Relaxed structures: P-6m2 NbN(10-10) on P63/mmc Er(0001)

6 cells of NbN(10-10) on 5 of Er(0001), with [1-210] along [1-100]; the film is strained by +4.8% and +3.5% in the plane and −2.1% along its normal. The learned potential PET-MAD placed the film on the substrate, for up to three pairs of terminations. DFT then relaxed up to 6 Å on each side of the interface, with the rest of the substrate held and the rest of the film rigid, and the same atoms of each slab alone.

The interface (25 Er, 30 N and 30 Nb atoms), relaxed in r2SCAN+rVV10:
85
Lattice="0 6.1808 0 -8.9212 -3.0904 0 0 0 38.4" pbc="T T F"
Er -7.136 -2.074 7.089
Er -5.352 1.017 7.089
Er -1.784 1.017 7.089
Er -3.568 4.107 7.089
Er 0 4.107 7.089
Er -5.352 -1.033 9.862
Er -7.136 2.058 9.862
Er -3.568 2.058 9.862
Er 0.001 2.057 9.862
Er -1.784 5.148 9.862
Er -7.137 -2.06 12.75
Er -5.353 1.03 12.75
Er -1.784 1.03 12.75
Er -3.568 4.121 12.75
Er 0 4.12 12.75
Er -5.347 -0.994 15.541
Er -7.143 2.069 15.489
Er -3.571 2.095 15.544
Er 0 2.112 15.537
Er -1.773 5.155 15.483
Er -7.212 -2.135 18.362
Er -5.268 0.937 18.421
Er -1.716 0.957 18.361
Er -3.64 4.025 18.433
Er -8.919 0.945 18.515
N -7.433 0.906 20.335
N -1.542 3.997 20.315
N -7.455 -2.182 20.52
N -4.479 0.902 20.495
N -1.519 0.909 20.52
N -4.499 3.993 20.486
Nb -5.972 -0.646 21.176
Nb -3 -0.627 21.174
Nb -3.003 2.442 21.175
Nb -0.027 2.426 21.168
Nb -5.976 2.461 21.176
Nb -0.027 5.573 21.171
N -7.458 -0.629 22.85
N -1.517 2.462 22.849
N -1.518 5.529 22.85
N -4.488 -0.642 22.86
N -7.458 2.439 22.851
N -4.489 2.45 22.86
Nb -5.975 0.904 23.685
Nb -3.003 0.904 23.688
Nb -0.027 0.905 23.684
Nb -5.973 3.994 23.688
Nb -3.001 3.995 23.684
Nb -0.027 3.995 23.676
N -7.461 -2.187 25.354
N -7.461 0.904 25.354
N -4.487 0.904 25.354
N -1.514 0.904 25.354
N -4.487 3.994 25.354
N -1.514 3.994 25.354
Nb -5.976 -0.641 26.184
Nb -3.002 -0.641 26.184
Nb -5.976 2.449 26.184
Nb -3.002 2.449 26.184
Nb -0.028 2.449 26.184
Nb -0.028 5.54 26.184
N -7.465 -0.642 27.841
N -4.491 -0.641 27.841
N -7.465 2.449 27.841
N -4.491 2.449 27.841
N -1.518 2.449 27.841
N -1.518 5.539 27.841
Nb -5.975 0.904 28.695
Nb -3.001 0.904 28.695
Nb -0.028 0.904 28.695
Nb -5.975 3.994 28.695
Nb -3.001 3.994 28.695
Nb -0.028 3.994 28.695
N -7.462 -2.191 30.403
N -7.462 0.9 30.403
N -4.488 0.9 30.403
N -1.514 0.9 30.403
N -4.488 3.99 30.403
N -1.514 3.99 30.403
Nb -5.976 -0.645 31.085
Nb -3.002 -0.645 31.085
Nb -5.976 2.446 31.085
Nb -3.002 2.446 31.085
Nb -0.028 2.446 31.085
Nb -0.028 5.536 31.085

The strained slab of P-6m2 NbN(10-10) alone (30 N and 30 Nb atoms), relaxed in r2SCAN+rVV10:
60
Lattice="0 6.1808 0 -8.9212 -3.0904 0 0 0 24" pbc="T T F"
N -7.461 -2.211 6.779
N -7.461 0.879 6.779
N -4.487 0.879 6.779
N -1.513 0.879 6.779
N -4.487 3.969 6.779
N -1.513 3.969 6.779
Nb -5.974 -0.666 7.319
Nb -3.001 -0.666 7.319
Nb -5.974 2.425 7.319
Nb -3.001 2.425 7.319
Nb -0.027 2.425 7.319
Nb -0.027 5.515 7.319
N -7.461 -0.666 9.067
N -4.487 -0.666 9.067
N -7.461 2.424 9.067
N -4.487 2.424 9.067
N -1.513 2.424 9.067
N -1.513 5.515 9.067
Nb -5.974 0.879 9.881
Nb -3 0.879 9.881
Nb -0.026 0.879 9.881
Nb -5.974 3.969 9.881
Nb -3 3.969 9.881
Nb -0.026 3.969 9.881
N -7.46 -2.212 11.552
N -7.46 0.879 11.552
N -4.487 0.879 11.552
N -1.513 0.879 11.552
N -4.487 3.969 11.552
N -1.513 3.969 11.552
Nb -5.975 -0.666 12.382
Nb -3.001 -0.666 12.382
Nb -5.975 2.424 12.382
Nb -3.001 2.424 12.382
Nb -0.027 2.424 12.382
Nb -0.027 5.515 12.382
N -7.464 -0.666 14.039
N -4.49 -0.667 14.039
N -7.464 2.424 14.039
N -4.49 2.424 14.039
N -1.517 2.424 14.039
N -1.517 5.514 14.039
Nb -5.974 0.879 14.893
Nb -3 0.879 14.893
Nb -0.027 0.879 14.893
Nb -5.974 3.969 14.893
Nb -3 3.969 14.893
Nb -0.027 3.969 14.893
N -7.461 -2.216 16.601
N -7.461 0.875 16.601
N -4.487 0.875 16.601
N -1.513 0.875 16.601
N -4.487 3.965 16.601
N -1.513 3.965 16.601
Nb -5.975 -0.669 17.283
Nb -3.001 -0.669 17.283
Nb -5.975 2.421 17.283
Nb -3.001 2.421 17.283
Nb -0.027 2.421 17.283
Nb -0.027 5.511 17.283
